Relaxed structures: Tl2Cu2GeTe4

One point defect at a time was put into Tl2Cu2GeTe4: Te vacancy (site 2 of 2); Tl-on-Te antisite (site 2 of 2); Ge-on-Tl antisite. The perfect cell has 36 atoms. Its lattice was held, and the atoms relaxed.

Tl2Cu2GeTe4 (Fmm2), relaxed in r2SCAN:
{"group": "Fmm2", "cell": {"a": 11.675, "b": 12.292, "c": 7.074}, "sites": [["Cu", "8d", 0.1142, 0, 0.9222], ["Ge", "4a", 0, 0, 0.5009], ["Te", "8c", 0, 0.1609, 0.7485], ["Te", "8d", 0.1762, 0, 0.2704], ["Tl", "8b", 0.25, 0.25, 0.0014]]}

Tl2Cu2GeTe4 (Fmm2), relaxed in PBEsol:
{"group": "Fmm2", "cell": {"a": 11.516, "b": 11.888, "c": 6.921}, "sites": [["Cu", "8d", 0.1126, 0, 0.9148], ["Ge", "4a", 0, 0, 0.5075], ["Te", "8c", 0, 0.1706, 0.7544], ["Te", "8d", 0.1778, 0, 0.2668], ["Tl", "8b", 0.25, 0.25, 0.0031]]}

A neutral Te vacancy (site 2 of 2) in Tl2Cu2GeTe4 (Fmm2), 36-atom cell, relaxed in r2SCAN:
35
Lattice="5.8374 6.146 7.0742 5.8374 -6.146 -7.0742 5.8374 6.146 -7.0742" pbc="T T T"
Ge 11.614 0 -10.634
Te 11.568 2.042 -8.931
Te 7.851 0 -8.679
Cu 10.343 0 -7.653
Ge 11.62 6.146 -7.064
Tl 8.633 -3.057 -7.014
Ge 5.808 0 -7.005
Tl 8.633 3.057 -7.014
Te 11.623 4.174 -5.303
Te 5.802 -1.958 -5.238
Te 5.802 1.958 -5.238
Te 7.847 6.146 -5.163
Te 15.388 6.146 -5.193
Te 9.836 0 -5.133
Cu 7.461 0 -4.187
Cu 10.28 6.146 -4.069
Cu 12.955 6.146 -4.07
Cu 5.057 0 -3.699
Tl 8.815 3.034 -3.518
Tl 14.431 3.117 -3.514
Tl 14.431 9.175 -3.514
Te 5.731 4.104 -1.857
Te 11.633 2.019 -1.745
Te 11.633 10.273 -1.745
Te 3.697 0 -1.6
Te 7.855 0 -1.647
Te 9.582 6.146 -1.575
Cu 7.087 6.146 -1.051
Cu 10.29 0 -0.622
Cu 1.206 0 -0.532
Tl 8.885 2.984 0.004
Tl 8.885 9.308 0.004
Te 5.785 1.972 1.771
Ge 6.254 6.146 3.494
Tl 2.978 3.112 3.556

A neutral Te vacancy (site 2 of 2) in Tl2Cu2GeTe4 (Fmm2), 36-atom cell, relaxed in PBEsol:
35
Lattice="5.758 5.9442 6.9212 5.758 -5.9442 -6.9212 5.758 5.9442 -6.9212" pbc="T T T"
Ge 11.443 0 -10.369
Te 11.411 2.101 -8.696
Te 7.78 0 -8.536
Cu 10.212 0 -7.54
Ge 11.459 5.944 -6.862
Tl 8.551 -2.929 -6.848
Ge 5.756 0 -6.819
Tl 8.551 2.929 -6.848
Te 5.734 -1.994 -5.082
Te 5.734 1.994 -5.082
Te 11.453 3.927 -5.148
Te 7.752 5.944 -5.075
Te 15.165 5.944 -5.137
Te 9.733 0 -5.028
Cu 7.355 0 -4.166
Cu 12.783 5.944 -4.053
Cu 10.158 5.944 -4.027
Cu 4.974 0 -3.645
Tl 8.666 2.949 -3.422
Tl 14.26 2.974 -3.44
Tl 8.666 8.94 -3.422
Tl 14.26 8.914 -3.44
Te 5.653 3.843 -1.774
Te 11.467 2.085 -1.657
Te 11.467 9.803 -1.657
Te 3.608 0 -1.578
Te 7.756 0 -1.636
Te 9.447 5.944 -1.567
Cu 6.965 5.944 -1.088
Cu 10.174 0 -0.704
Cu 1.176 0 -0.573
Tl 8.703 2.93 0.022
Tl 8.703 8.958 0.022
Te 5.695 2.017 1.773
Ge 6.212 5.944 3.517

A neutral Tl-on-Te antisite (site 2 of 2) in Tl2Cu2GeTe4 (Fmm2), 36-atom cell, relaxed in r2SCAN:
36
Lattice="5.8374 6.146 7.0742 5.8374 -6.146 -7.0742 5.8374 6.146 -7.0742" pbc="T T T"
Ge 11.665 0 -10.598
Te 11.632 2.027 -8.861
Te 7.918 0 -8.688
Cu 10.485 0 -7.543
Ge 5.841 0 -7.073
Tl 14.656 3.235 -7.071
Tl 8.721 -3.079 -7.003
Tl 8.721 3.079 -7.003
Te 5.779 -1.967 -5.279
Te 5.779 1.967 -5.279
Te 11.662 4.133 -5.303
Te 7.867 6.146 -5.198
Te 15.422 6.146 -5.169
Te 9.685 0 -5.104
Cu 10.307 6.146 -4.183
Cu 7.268 0 -4.139
Cu 12.942 6.146 -4.08
Cu 4.739 0 -3.928
Tl 8.807 3.06 -3.511
Tl 8.807 9.232 -3.511
Tl 14.451 3.235 -3.446
Tl 14.45 9.057 -3.446
Te 5.794 4.119 -1.787
Te 3.64 0 -1.671
Te 11.584 2.05 -1.698
Te 9.647 6.146 -1.695
Te 11.584 10.242 -1.698
Te 7.848 0 -1.648
Cu 7.213 6.146 -0.851
Cu 1.212 0 -0.569
Cu 10.287 0 -0.604
Ge 5.749 0 0
Tl 8.819 2.911 0.003
Tl 8.252 6.146 1.686
Te 5.824 2.013 1.771
Ge 6.001 6.146 3.61

A neutral Tl-on-Te antisite (site 2 of 2) in Tl2Cu2GeTe4 (Fmm2), 36-atom cell, relaxed in PBEsol:
36
Lattice="5.758 5.9442 6.9212 5.758 -5.9442 -6.9212 5.758 5.9442 -6.9212" pbc="T T T"
Ge 11.489 0 -10.322
Te 11.463 2.084 -8.617
Te 7.839 0 -8.543
Cu 10.291 0 -7.461
Ge 5.782 0 -6.863
Tl 14.426 3.085 -6.918
Ge 11.435 5.944 -6.854
Tl 8.593 -2.946 -6.839
Tl 8.593 2.946 -6.839
Te 5.701 -2.013 -5.096
Te 5.701 2.013 -5.096
Te 11.488 3.892 -5.147
Te 7.759 5.944 -5.106
Te 15.204 5.944 -5.124
Te 9.583 0 -5.004
Cu 7.189 0 -4.114
Cu 10.172 5.944 -4.141
Cu 12.783 5.944 -4.067
Cu 4.717 0 -3.824
Tl 8.649 2.975 -3.427
Tl 14.292 3.088 -3.383
Tl 14.292 8.8 -3.383
Tl 8.649 8.913 -3.427
Te 5.704 3.86 -1.696
Te 9.5 5.944 -1.674
Te 3.573 0 -1.61
Te 7.748 0 -1.63
Te 11.436 2.121 -1.625
Te 11.436 9.767 -1.625
Cu 7.068 5.944 -0.897
Cu 10.176 0 -0.708
Cu 1.171 0 -0.607
Tl 8.668 2.859 0.004
Tl 8.181 5.944 1.623
Te 5.73 2.052 1.774
Ge 5.971 5.944 3.604

A neutral Ge-on-Tl antisite in Tl2Cu2GeTe4 (Fmm2), 36-atom cell, relaxed in r2SCAN:
36
Lattice="5.8374 6.146 7.0742 5.8374 -6.146 -7.0742 5.8374 6.146 -7.0742" pbc="T T T"
Ge 11.583 0.07 -10.543
Te 11.676 2.089 -8.844
Te 7.883 0.048 -8.726
Cu 10.315 0.132 -7.649
Tl 14.602 3.164 -7.223
Ge 11.64 6.126 -7.075
Tl 8.695 -2.911 -6.994
Ge 5.848 0.05 -7.039
Tl 8.806 3.029 -7.037
Te 5.822 -1.952 -5.284
Te 5.798 2.049 -5.296
Te 11.672 4.128 -5.294
Te 9.571 -0.012 -5.186
Te 15.426 6.18 -5.209
Te 7.85 6.191 -5.147
Cu 4.493 0.042 -4.09
Cu 7.145 0.041 -4.11
Cu 10.436 6.029 -4.057
Cu 13.049 6.129 -4.125
Ge 9.214 8.185 -3.671
Ge 11.63 0.026 -3.556
Tl 2.938 -2.929 -3.488
Tl 8.635 2.94 -3.488
Tl 2.94 3.058 -3.526
Te 11.644 2.045 -1.805
Te 11.67 10.363 -1.761
Te 5.809 4.209 -1.745
Te 3.741 0.036 -1.634
Te 7.87 -0.019 -1.644
Te 9.554 6.115 -1.627
Cu 1.314 0.121 -0.577
Cu 10.334 0.056 -0.595
Cu 7.088 6.197 -0.536
Tl 8.86 2.977 0.066
Te 5.761 2.005 1.85
Te 7.875 6.181 1.899

A neutral Ge-on-Tl antisite in Tl2Cu2GeTe4 (Fmm2), 36-atom cell, relaxed in PBEsol:
36
Lattice="5.758 5.9442 6.9212 5.758 -5.9442 -6.9212 5.758 5.9442 -6.9212" pbc="T T T"
Ge 11.438 0.055 -10.274
Te 7.799 0.031 -8.572
Te 11.547 2.139 -8.644
Cu 10.199 0.132 -7.549
Tl 14.383 3.026 -6.97
Tl 8.584 -2.882 -6.858
Tl 8.677 2.947 -6.882
Ge 11.485 5.933 -6.866
Ge 5.79 0.037 -6.833
Te 5.758 -2.009 -5.117
Te 9.432 -0.057 -5.108
Te 5.721 2.088 -5.142
Te 11.5 3.89 -5.13
Te 15.202 5.949 -5.114
Te 7.767 6.027 -5.049
Cu 4.448 0.032 -4.053
Cu 7.047 0.05 -4.076
Cu 12.824 5.959 -4.099
Cu 10.247 5.871 -4.042
Ge 9.098 8.109 -3.492
Tl 2.894 -2.891 -3.416
Ge 11.472 0.022 -3.44
Tl 8.549 2.871 -3.424
Tl 2.884 2.964 -3.426
Te 11.48 2.079 -1.724
Te 5.744 3.954 -1.665
Te 11.481 9.888 -1.709
Te 7.778 -0.055 -1.635
Te 3.669 0.009 -1.62
Te 9.43 5.922 -1.606
Cu 10.196 0.04 -0.637
Cu 1.276 0.1 -0.601
Cu 7.005 6.006 -0.589
Tl 8.696 2.886 0.061
Te 5.7 2.08 1.836
Te 7.789 5.962 1.835
